Relaxed structures from a DFT study of an O vacancy near the interface of amorphous Al2O3 on amorphous In3GaZn2O8

They can include metastable forms and reference structures, such as a clean host or a free molecule. Learned potentials proposed many of the starting structures, and made any amorphous part.

A periodic cell (Al52Ga10In30O157Zn20), relaxed in r2SCAN:
269
Lattice="11 0 0 0 11 0 0 0 26.1985" pbc="T T T"
O 7.531 9.472 0.241
O 0.331 10.063 0.199
In 8.228 3.519 0.412
In 2.556 3.749 0.645
O 5.534 7.166 0.626
Zn 6.925 0.237 0.801
Zn 3.595 0.341 0.778
O 9.218 5.183 1.015
Ga 5.728 5.278 1.046
O 5.974 3.191 1.147
In 3.457 7.458 1.1
In 9.385 9.098 1.083
O 1.303 7.728 1.151
O 3.852 5.221 1.42
In 0.088 6.019 1.43
Zn 0.048 2.418 1.624
O 9.179 2.24 1.714
O 3.268 9.674 1.738
O 3.292 2.038 1.915
Zn 1.331 9.71 1.956
O 1.034 3.983 2.268
O 5.853 0.114 2.426
O 9.452 7.488 2.418
O 0.866 0.791 2.563
O 8.86 10.508 2.581
Zn 8.46 5.725 2.73
In 5.337 2.123 2.796
O 6.524 5.639 2.757
O 3.924 7.271 3.165
Zn 4.137 5.198 3.423
Ga 10.333 0.088 3.514
Ga 2.343 1.538 3.477
Zn 8.877 2.725 3.544
O 0.576 6.514 3.625
O 0.257 9.439 3.645
In 4.282 9.454 3.574
O 7.165 1.967 3.941
O 9.448 4.504 4.024
Ga 10.201 7.738 4.134
O 4.722 3.531 4.203
O 6.159 8.925 4.203
In 7.274 10.702 4.16
O 3.554 0.37 4.28
In 0.659 4.438 4.323
Zn 2.315 7.128 4.31
O 10.043 1.494 4.611
In 6.434 6.894 4.586
O 2.669 5.292 4.827
O 1.779 2.581 4.888
O 8.553 7.138 5.026
O 2.952 8.722 5.243
Zn 1.188 9.499 5.4
In 6.326 2.881 5.631
O 8.848 10.163 5.597
O 6.866 5.001 5.687
O 10.855 8.106 5.917
O 6.355 0.487 5.993
Zn 4.327 0.493 6.053
In 8.976 4.987 6.079
In 3.16 3.896 6.198
O 0.128 4.862 6.311
O 5.171 6.94 6.281
In 9.189 1.041 6.498
Zn 1.192 1.603 6.535
O 4.527 2.373 6.607
O 8.136 2.951 6.752
In 8.889 8.413 6.875
O 1.139 10.671 6.886
Zn 0.402 6.579 7.08
In 3.9 8.258 7.149
Zn 5.886 5.489 7.327
O 10.62 2.08 7.482
O 4.314 10.297 7.617
O 2.147 2.848 7.745
O 9.375 6.43 7.668
O 1.793 7.765 7.894
O 7.183 8.739 8.029
In 6.454 10.762 8.014
O 4.196 4.721 8.075
Ga 0.928 9.476 8.245
O 8.392 0.554 8.41
In 4.031 2.546 8.696
O 10.185 9.157 8.849
O 5.976 1.718 8.915
In 7.802 2.781 8.857
O 6.85 4.837 8.927
In 0.406 3.054 9.095
Zn 8.645 5.633 9.274
O 4.393 8.032 9.267
O 9.46 3.88 9.72
Zn 2.284 7.507 9.84
O 1.826 9.657 9.854
In 3.96 10.102 9.887
O 3.288 1.073 9.968
In 6.585 8.19 9.972
In 4.843 5.219 10.051
In 9.29 0.096 10.226
O 6.077 10.239 10.206
O 10.895 1.353 10.334
O 1.813 3.79 10.425
Ga 10.175 8.087 10.424
O 8.527 7.213 10.464
Zn 1.533 0.462 10.645
O 4.649 3.257 10.716
O 0.557 6.956 10.711
Zn 5.97 1.597 10.927
O 7.97 1.706 10.884
O 3.216 6.304 11.063
O 6.036 6.492 11.182
Ga 3.014 2.811 11.553
O 9.864 9.547 11.602
In 9.249 3.033 11.822
In 1.435 5.355 11.932
O 3.671 9.521 12.042
Zn 7.886 6.384 12.185
O 2.162 1.331 12.287
In 4.481 7.478 12.297
O 10.802 4.122 12.489
O 5.304 1.224 12.704
O 7.962 4.543 12.68
O 6.219 8.608 12.66
Zn 5.436 10.345 12.844
O 2.916 4.105 12.862
O 10.071 1.462 13.163
Ga 9.873 9.014 13.408
Ga 0.885 1.449 13.539
O 8.665 7.601 13.545
In 2.336 9.326 13.655
O 0.489 8.307 13.913
O 3.411 7.496 14.015
Ga 5.872 2.003 14.237
Al 10.955 4.218 14.227
O 0.962 5.629 14.155
O 5.661 3.853 14.316
Al 7.503 4.184 14.345
Zn 3.829 4.484 14.399
O 7.677 2.371 14.461
O 1.245 10.925 14.509
In 7.062 8.466 14.578
O 0.919 2.833 14.741
O 6.35 10.443 14.727
O 9.319 10.112 14.814
In 9.271 1.255 15.081
Al 0.447 6.985 15.147
O 9.435 4.288 15.197
O 7.302 5.673 15.389
O 2.949 9.361 15.728
O 3.997 5.774 15.924
Al 3.539 7.62 15.866
O 5.593 7.662 15.936
O 5.354 1.551 16.017
Al 9.054 6.006 15.964
Al 1.713 10.533 16.219
O 3.008 3.508 16.28
O 1.815 6.894 16.281
Al 6.213 0.02 16.355
Al 5.743 5.843 16.385
Al 1.253 2.622 16.507
O 8.081 8.448 16.616
Al 9.323 9.714 16.561
O 10.408 2.014 16.705
Al 2.327 5.189 16.671
O 2.083 1.119 16.843
O 8.057 0.153 16.904
Al 4.54 2.86 16.965
O 0.636 4.297 17.001
O 0.107 9.909 16.969
O 5.71 4.184 17.231
Al 9.773 3.607 17.268
O 5.48 9.82 17.403
Al 6.508 8.238 17.487
O 8.875 5.173 17.573
O 8.015 2.848 17.713
O 3.8 7.755 17.846
O 6.582 6.414 17.959
Al 7.258 4.438 18.084
O 2.534 10.254 18.232
Al 4.035 9.405 18.327
Al 7.945 1.24 18.365
O 2.511 5.298 18.431
O 4.178 2.034 18.456
Al 2.526 1.125 18.701
Al 0.762 9.664 18.664
O 1.416 2.572 18.768
Al 2.622 6.973 18.908
O 6.455 0.634 19.104
O 10.179 3.502 19.117
Al 1.071 4.376 19.06
O 1.244 8.032 19.116
O 6.802 8.554 19.238
O 10.066 9.143 19.269
O 9.305 0.933 19.423
O 0.018 5.775 19.43
Al 10.87 1.883 19.529
O 0.742 0.229 19.576
Al 7.17 6.814 19.678
O 7.457 4.732 19.845
Al 9.402 5.046 19.885
Al 10.602 7.463 19.878
Al 5.051 1.569 19.959
O 8.88 6.816 20.009
O 4.491 9.382 20.118
Al 6.341 10.001 20.273
Al 9.442 10.394 20.302
O 3.313 0.907 20.4
O 3.358 6.82 20.514
O 5.876 6.407 20.845
O 1.798 4.323 20.879
O 5.88 2.849 20.965
O 7.921 10.243 21.072
O 5.54 0.385 21.347
O 0.409 1.933 21.273
Al 6.095 4.653 21.298
Al 4.769 7.787 21.265
Al 0.919 0.217 21.474
O 2.039 9.842 21.544
Al 3.754 10.506 21.467
O 9.795 4.652 21.587
Al 2.893 5.522 21.608
O 0.093 7.466 21.596
O 10.375 10.433 21.764
O 6.118 8.799 21.946
Al 1.338 3.124 22.086
O 4.315 4.604 22.184
Al 6.475 1.688 22.306
Al 1.648 8.173 22.372
Al 0.051 5.78 22.482
O 3.58 8.27 22.574
O 8.137 2.304 22.686
Al 7.493 9.589 22.654
O 7.137 4.87 22.812
O 1.827 6.319 22.771
O 2.727 2.443 23.007
Al 8.786 4.123 22.951
O 0.584 4.069 23.322
O 3.947 10.932 23.279
O 0.991 0.441 23.438
Al 10.392 10.003 23.449
O 6.959 0.092 23.548
Al 4.107 3.435 23.506
O 8.916 8.913 23.475
O 5.548 2.413 23.679
O 9.749 5.899 23.729
Al 2.625 0.885 23.879
O 0.693 8.812 23.855
O 4.939 6.414 24.099
Al 6.498 5.758 24.227
Al 4.086 7.891 24.203
Al 8.54 1.553 24.266
Al 5.363 10.794 24.349
Al 9.185 7.384 24.411
O 9.798 0.335 24.575
O 9.308 3.371 24.593
O 7.492 7.114 24.837
O 5.329 9.088 24.81
Al 0.041 3.851 24.961
O 3.974 3.399 25.294
O 2.764 8.038 25.341
Al 0.509 0.607 25.359
O 2.329 0.627 25.558
O 7.431 1.79 25.646
Al 5.654 2.591 25.582
O 6.558 4.604 25.571
Al 0.97 8.402 25.618
O 5.156 0.765 25.824
O 10.21 7.767 25.79
Al 6.497 8.213 25.827
O 0.426 2.332 25.857
O 0.988 4.955 25.965

A periodic cell (Al52Ga10In30O157Zn20), relaxed in r2SCAN:
269
Lattice="11 0 0 0 11 0 0 0 26.1985" pbc="T T T"
O 7.541 9.483 0.238
O 0.334 10.076 0.204
In 8.241 3.528 0.394
In 2.559 3.751 0.64
O 5.544 7.175 0.62
Zn 6.931 0.243 0.803
Zn 3.593 0.343 0.764
O 9.225 5.191 1.014
Ga 5.734 5.285 1.044
O 5.977 3.197 1.142
In 3.466 7.463 1.099
In 9.394 9.109 1.078
O 1.311 7.738 1.15
O 3.856 5.224 1.415
In 0.092 6.031 1.417
Zn 0.047 2.425 1.621
O 9.178 2.248 1.71
O 3.271 9.68 1.737
O 3.292 2.037 1.911
Zn 1.334 9.718 1.958
O 1.039 3.986 2.265
O 5.854 0.117 2.427
O 9.449 7.498 2.414
O 0.862 0.798 2.564
O 8.858 10.517 2.579
Zn 8.46 5.732 2.723
In 5.34 2.126 2.787
O 6.525 5.641 2.756
O 3.926 7.267 3.165
Zn 4.126 5.186 3.419
Ga 10.331 0.096 3.511
Ga 2.342 1.544 3.475
Zn 8.868 2.727 3.538
O 0.57 6.515 3.62
O 0.253 9.444 3.644
In 4.276 9.453 3.576
O 7.161 1.967 3.948
O 9.44 4.505 4.019
Ga 10.194 7.74 4.13
O 4.713 3.521 4.2
O 6.15 8.924 4.208
In 7.264 10.701 4.154
O 3.538 0.363 4.281
In 0.648 4.438 4.316
Zn 2.311 7.122 4.302
O 10.038 1.498 4.615
In 6.419 6.888 4.582
O 2.661 5.287 4.827
O 1.766 2.578 4.892
O 8.542 7.131 5.022
O 2.947 8.711 5.242
Zn 1.184 9.493 5.394
In 6.307 2.874 5.637
O 8.831 10.159 5.593
O 6.85 4.993 5.686
O 10.844 8.102 5.914
O 6.335 0.487 5.992
Zn 4.304 0.494 6.053
In 8.959 4.988 6.07
In 3.132 3.896 6.21
O 0.113 4.849 6.308
O 5.168 6.936 6.287
In 9.159 1.043 6.487
Zn 1.172 1.597 6.535
O 4.5 2.372 6.614
O 8.127 2.95 6.757
In 8.87 8.407 6.867
O 1.176 10.661 6.883
Zn 0.386 6.571 7.075
In 3.887 8.247 7.149
Zn 5.869 5.478 7.33
O 10.61 1.991 7.533
O 4.294 10.291 7.616
O 9.362 6.422 7.669
O 2.112 2.85 7.753
O 1.782 7.758 7.892
O 7.177 8.736 8.045
In 6.427 10.751 8.011
O 4.169 4.718 8.076
Ga 0.927 9.472 8.237
O 8.355 0.55 8.394
In 3.991 2.535 8.706
O 10.171 9.151 8.813
O 5.946 1.717 8.916
In 7.784 2.769 8.867
O 6.826 4.813 8.925
In 0.37 3.027 9.12
Zn 8.631 5.593 9.262
O 4.378 8.026 9.272
O 9.438 3.85 9.739
Zn 2.261 7.49 9.838
O 1.795 9.645 9.867
In 3.935 10.102 9.872
O 3.237 1.064 9.982
In 6.569 8.183 9.991
In 4.806 5.201 10.052
In 9.265 0.066 10.182
O 6.055 10.239 10.201
O 10.843 1.346 10.408
O 1.79 3.769 10.431
O 8.5 7.178 10.445
Ga 10.145 8.043 10.358
Zn 1.493 0.447 10.683
O 4.605 3.243 10.725
O 0.516 6.903 10.659
Zn 5.948 1.603 10.916
O 7.953 1.661 10.891
O 3.184 6.298 11.067
O 6.019 6.451 11.18
O 9.815 9.499 11.539
Ga 2.974 2.796 11.583
In 9.247 2.913 11.892
In 1.388 5.325 11.915
O 3.721 9.527 12.015
Zn 7.886 6.316 12.155
O 2.103 1.326 12.327
In 4.485 7.465 12.279
O 10.819 3.997 12.519
O 6.269 8.588 12.588
O 5.327 1.231 12.696
O 8.002 4.5 12.699
Zn 5.497 10.347 12.775
O 2.888 4.115 12.874
O 10.021 1.35 13.319
Ga 9.895 8.942 13.309
O 8.701 7.507 13.543
Ga 0.844 1.442 13.621
In 2.426 9.41 13.641
O 0.582 8.345 13.761
O 3.435 7.521 14
O 0.851 5.677 14.087
Ga 5.907 2.044 14.21
O 5.685 3.882 14.285
Al 10.925 4.221 14.255
Al 7.54 4.192 14.375
Zn 3.846 4.463 14.396
O 7.717 2.387 14.513
In 7.093 8.469 14.52
O 1.314 10.926 14.562
O 6.341 10.406 14.669
O 0.92 2.865 14.775
O 9.357 9.869 14.848
Al 0.584 7.082 15.051
In 9.174 1.046 15.244
O 9.451 4.471 15.256
O 7.267 5.677 15.401
O 3.089 9.389 15.705
Al 3.611 7.636 15.845
O 5.253 1.551 15.931
O 4.023 5.785 15.906
O 5.648 7.674 15.924
Al 8.905 6.172 16.064
O 1.877 6.908 16.223
Al 6.15 0.043 16.281
O 3.011 3.532 16.28
Al 9.861 8.865 16.263
Al 1.847 10.524 16.251
Al 5.737 5.839 16.4
Al 1.235 2.64 16.545
O 8.229 8.108 16.592
O 10.394 2.06 16.724
Al 2.352 5.206 16.676
O 7.839 0.34 16.797
O 2.084 1.135 16.861
O 0.311 9.721 16.923
Al 4.533 2.858 16.95
O 0.649 4.35 17
O 5.708 4.179 17.235
Al 9.762 3.673 17.251
O 5.54 9.809 17.38
Al 6.578 8.228 17.472
O 8.874 5.25 17.616
O 8.029 2.917 17.752
O 3.843 7.752 17.838
O 6.562 6.408 17.985
Al 7.246 4.471 18.116
O 2.613 10.261 18.21
Al 7.913 1.264 18.311
Al 4.106 9.399 18.321
O 4.195 2.032 18.449
O 2.534 5.319 18.432
Al 2.537 1.136 18.703
O 1.429 2.604 18.734
Al 0.842 9.642 18.666
Al 2.693 6.978 18.934
O 6.463 0.645 19.142
O 10.197 3.54 19.109
Al 1.078 4.402 19.053
O 1.322 8.028 19.163
O 6.857 8.572 19.217
O 9.312 0.922 19.345
O 10.147 9.132 19.262
O 0.036 5.802 19.433
O 0.792 0.249 19.511
Al 10.865 1.896 19.463
Al 7.197 6.834 19.702
O 7.468 4.764 19.872
Al 9.42 5.071 19.891
Al 10.643 7.478 19.906
Al 5.062 1.579 19.961
O 8.906 6.843 20.036
O 4.531 9.388 20.117
Al 9.457 10.394 20.244
Al 6.372 10.03 20.259
O 3.324 0.92 20.404
O 3.414 6.814 20.535
O 1.816 4.338 20.876
O 5.911 6.432 20.874
O 5.889 2.867 20.964
O 7.953 10.255 21.058
O 0.423 1.943 21.218
Al 6.114 4.67 21.31
Al 4.803 7.803 21.291
Al 0.943 0.234 21.422
O 5.549 0.397 21.365
O 2.057 9.854 21.524
Al 3.777 10.515 21.466
O 9.814 4.666 21.591
Al 2.917 5.524 21.621
O 0.119 7.475 21.62
O 10.4 10.447 21.711
O 6.149 8.821 21.954
Al 1.341 3.125 22.064
O 4.336 4.608 22.196
Al 6.485 1.708 22.295
Al 1.673 8.187 22.376
Al 0.075 5.786 22.494
O 3.598 8.3 22.577
Al 7.531 9.608 22.643
O 8.148 2.312 22.677
O 7.156 4.876 22.822
O 1.855 6.328 22.781
Al 8.801 4.122 22.948
O 2.732 2.443 22.992
O 0.601 4.067 23.315
O 3.957 10.939 23.281
O 0.988 0.453 23.409
Al 10.431 10.034 23.408
Al 4.114 3.427 23.502
O 8.955 8.931 23.457
O 6.995 0.106 23.555
O 5.558 2.41 23.679
O 9.779 5.91 23.741
Al 2.622 0.884 23.862
O 0.721 8.838 23.852
O 4.965 6.444 24.086
Al 6.517 5.775 24.228
Al 4.101 7.913 24.207
Al 8.525 1.532 24.252
Al 5.381 10.81 24.341
Al 9.209 7.404 24.4
O 9.81 0.343 24.558
O 9.316 3.377 24.588
O 7.514 7.135 24.83
O 5.341 9.107 24.814
Al 0.049 3.858 24.953
O 3.98 3.4 25.29
O 2.776 8.048 25.343
Al 0.507 0.616 25.356
O 2.327 0.624 25.541
O 7.436 1.796 25.645
Al 5.658 2.593 25.583
O 6.567 4.622 25.574
Al 0.982 8.419 25.616
O 5.162 0.771 25.825
O 10.226 7.779 25.788
Al 6.509 8.224 25.822
O 0.435 2.34 25.856
O 0.996 4.96 25.96

A periodic cell (Al52Ga10In30O157Zn20, charge +2), relaxed in r2SCAN:
269
Lattice="11 0 0 0 11 0 0 0 26.1985" pbc="T T T"
O 0.349 10.048 0.213
O 7.553 9.466 0.266
In 8.231 3.529 0.405
O 5.434 7.117 0.392
In 2.548 3.711 0.632
Zn 6.971 0.247 0.806
Zn 3.642 0.308 0.763
O 9.177 5.21 0.984
Ga 5.7 5.27 0.997
O 6.029 3.231 1.125
In 3.435 7.432 1.123
In 9.413 9.105 1.095
O 1.309 7.717 1.171
O 3.836 5.196 1.402
In 0.069 6.013 1.433
Zn 0.055 2.396 1.639
O 9.19 2.236 1.688
O 3.276 9.653 1.734
O 3.302 2.017 1.886
Zn 1.342 9.716 1.969
O 1.025 3.963 2.276
O 5.853 0.119 2.401
O 9.437 7.481 2.405
O 0.868 0.771 2.57
O 8.849 10.533 2.558
O 6.491 5.705 2.685
Zn 8.424 5.737 2.711
In 5.347 2.127 2.752
O 3.951 7.238 3.165
Zn 4.105 5.165 3.405
Ga 10.315 0.088 3.521
Ga 2.352 1.538 3.456
Zn 8.873 2.727 3.514
O 0.553 6.493 3.621
O 0.219 9.425 3.62
In 4.266 9.455 3.571
O 7.162 1.971 3.919
O 9.409 4.512 4.004
Ga 10.175 7.718 4.115
In 7.252 10.702 4.123
O 4.703 3.505 4.168
O 6.135 8.934 4.206
O 3.557 0.373 4.268
In 0.619 4.418 4.322
Zn 2.303 7.097 4.276
O 10.031 1.509 4.607
In 6.369 6.893 4.558
O 2.636 5.268 4.816
O 1.761 2.564 4.868
O 8.507 7.121 4.993
O 2.918 8.708 5.186
Zn 1.149 9.472 5.355
O 8.834 10.165 5.544
In 6.302 2.893 5.592
O 6.807 5.003 5.668
O 10.817 8.084 5.895
Zn 4.312 0.523 6.034
O 6.354 0.51 5.981
In 8.917 5.013 6.051
In 3.111 3.871 6.185
O 0.066 4.814 6.326
O 5.103 6.923 6.252
In 9.081 1.049 6.452
Zn 1.156 1.535 6.464
O 4.525 2.393 6.613
O 8.099 2.972 6.763
In 8.851 8.41 6.809
O 1.235 10.619 6.845
Zn 0.344 6.549 7.075
In 3.82 8.257 7.083
Zn 5.797 5.47 7.303
O 10.604 1.844 7.506
O 4.286 10.314 7.61
O 2.098 2.787 7.693
O 9.309 6.438 7.654
O 1.731 7.755 7.854
O 7.106 8.744 7.895
In 6.404 10.763 7.99
O 4.122 4.704 8.096
Ga 0.866 9.457 8.19
O 8.303 0.569 8.395
In 3.967 2.539 8.685
In 7.7 2.782 8.85
O 10.115 9.187 8.8
O 6.765 4.878 8.937
O 5.888 1.664 8.983
In 0.317 3.003 8.997
O 4.298 7.999 9.17
Zn 8.612 5.618 9.272
O 9.403 3.858 9.656
In 6.483 8.017 9.724
Zn 2.233 7.517 9.796
O 1.769 9.666 9.805
In 3.885 10.112 9.802
O 3.185 1.107 10.032
In 4.766 5.228 10.065
In 9.243 0.093 10.169
O 6.028 10.033 10.233
O 1.732 3.704 10.315
O 10.8 1.401 10.417
O 8.439 7.218 10.439
Ga 10.09 8.096 10.37
Zn 1.396 0.408 10.648
O 0.46 6.921 10.555
O 4.583 3.261 10.729
O 7.92 1.717 10.882
Zn 5.921 1.789 11.013
O 3.137 6.321 11.062
O 5.915 6.583 11.2
Ga 2.898 2.687 11.458
O 9.843 9.565 11.553
In 1.325 5.295 11.709
In 9.204 3.037 11.78
O 3.697 9.488 11.938
Zn 5.713 10.144 12.244
Zn 7.809 6.547 12.262
O 2.083 1.18 12.352
O 7.652 4.561 12.39
In 4.371 7.47 12.365
O 10.674 4.187 12.455
O 5.567 0.931 12.68
O 2.733 4.03 12.707
O 6.084 8.496 13.051
O 10.019 1.578 13.316
Ga 9.987 9.041 13.385
Ga 0.831 1.501 13.63
O 8.693 7.733 13.555
In 2.554 9.818 13.63
Al 6.677 4.07 13.728
O 0.741 8.558 13.655
O 5.168 3.265 13.903
O 0.955 5.738 13.906
O 3.208 7.602 14.06
Al 0.034 4.295 14.162
Ga 5.904 1.522 14.393
Zn 3.409 3.858 14.408
Al 1.493 7.217 14.513
O 7.584 2.684 14.598
O 1.322 0.094 14.704
O 1.129 2.976 14.712
In 7.231 8.795 14.733
O 9.453 10.113 14.836
O 6.853 5.178 15.129
O 6.684 10.879 15.089
In 9.201 1.308 15.203
O 9.733 4.129 15.28
O 3.105 9.489 15.719
Al 8.09 4.083 15.825
O 4.014 5.873 15.943
Al 3.689 7.733 15.967
O 5.705 7.696 15.966
O 5.241 1.584 16.171
O 1.866 6.987 16.202
O 3.054 3.583 16.327
Al 5.71 5.856 16.402
Al 1.839 10.588 16.384
Al 1.319 2.677 16.515
Al 9.478 9.785 16.623
Al 2.441 5.343 16.74
O 8.154 8.615 16.698
O 10.529 2.151 16.758
Al 6.307 0.286 16.856
O 8.415 0.264 17.012
O 2.13 1.21 16.998
Al 4.522 2.892 17.11
O 0.832 4.401 17.09
O 0.238 9.896 17.051
Al 10.102 3.901 17.244
O 7.875 2.89 17.299
O 5.652 4.234 17.35
O 8.707 5.068 17.306
Al 6.608 8.248 17.523
O 5.575 9.823 17.495
O 3.869 7.813 17.904
O 6.625 6.399 17.976
Al 7.228 4.485 18.158
Al 8.167 1.479 18.312
O 2.588 10.254 18.254
Al 4.127 9.458 18.409
O 2.69 5.407 18.511
O 6.484 1.018 18.631
O 4.08 2.156 18.619
Al 0.861 9.635 18.758
Al 2.501 1.17 18.854
O 1.408 2.676 18.943
O 9.945 3.448 19.049
Al 2.846 7.039 19.117
Al 1.343 4.454 19.185
O 1.362 7.977 19.221
O 6.844 8.492 19.291
O 10.183 9.113 19.34
O 0.072 5.661 19.447
O 9.298 0.968 19.543
O 0.791 0.297 19.576
Al 10.846 1.953 19.567
Al 7.231 6.79 19.693
Al 5.131 1.544 19.928
O 7.526 4.64 19.882
Al 10.677 7.393 19.891
Al 9.451 4.96 19.97
O 8.953 6.73 19.968
O 4.524 9.398 20.156
Al 9.445 10.361 20.308
O 3.383 0.8 20.486
Al 6.313 9.715 20.492
O 3.523 6.774 20.738
O 6.024 6.336 20.922
O 5.91 2.839 20.98
O 1.89 4.347 20.98
O 5.866 0.39 21.141
O 7.973 10.016 21.072
O 0.375 1.968 21.318
Al 6.19 4.586 21.322
Al 0.88 0.246 21.485
O 1.888 9.778 21.473
Al 3.624 10.271 21.486
O 9.873 4.602 21.648
O 0.113 7.38 21.627
Al 2.957 5.49 21.788
Al 4.931 7.473 21.796
O 10.333 10.485 21.797
Al 1.351 3.113 22.129
O 6.16 8.76 22.085
Al 6.583 1.66 22.245
O 4.385 4.56 22.307
Al 1.617 8.163 22.402
Al 0.096 5.758 22.561
O 3.546 8.489 22.604
O 8.202 2.317 22.699
Al 7.595 9.563 22.722
O 7.192 4.845 22.836
O 1.879 6.354 22.88
O 2.73 2.39 23.004
Al 8.838 4.12 23.013
O 4.034 10.963 23.186
O 1.021 0.401 23.417
O 0.659 4.087 23.377
O 7.063 0.091 23.539
Al 4.149 3.294 23.498
O 8.991 8.899 23.547
Al 10.44 10.021 23.473
O 5.064 6.739 23.576
O 5.582 2.267 23.66
Al 2.663 0.821 23.84
O 9.754 5.868 23.767
O 0.71 8.805 23.882
Al 6.471 5.818 24.144
Al 4.084 8.085 24.236
Al 8.579 1.539 24.272
Al 5.429 10.913 24.31
Al 9.203 7.356 24.458
O 9.855 0.349 24.61
O 9.367 3.348 24.633
O 7.477 7.136 24.815
O 5.351 9.203 24.841
Al 0.086 3.833 25.001
O 3.992 3.352 25.273
Al 0.565 0.589 25.384
O 2.776 8.022 25.36
O 2.384 0.526 25.516
O 6.426 4.64 25.467
O 7.455 1.808 25.635
Al 5.683 2.6 25.574
Al 0.978 8.386 25.642
O 5.194 0.791 25.84
O 10.232 7.733 25.828
Al 6.505 8.257 25.815
O 0.547 2.322 25.879
O 0.998 4.965 25.992
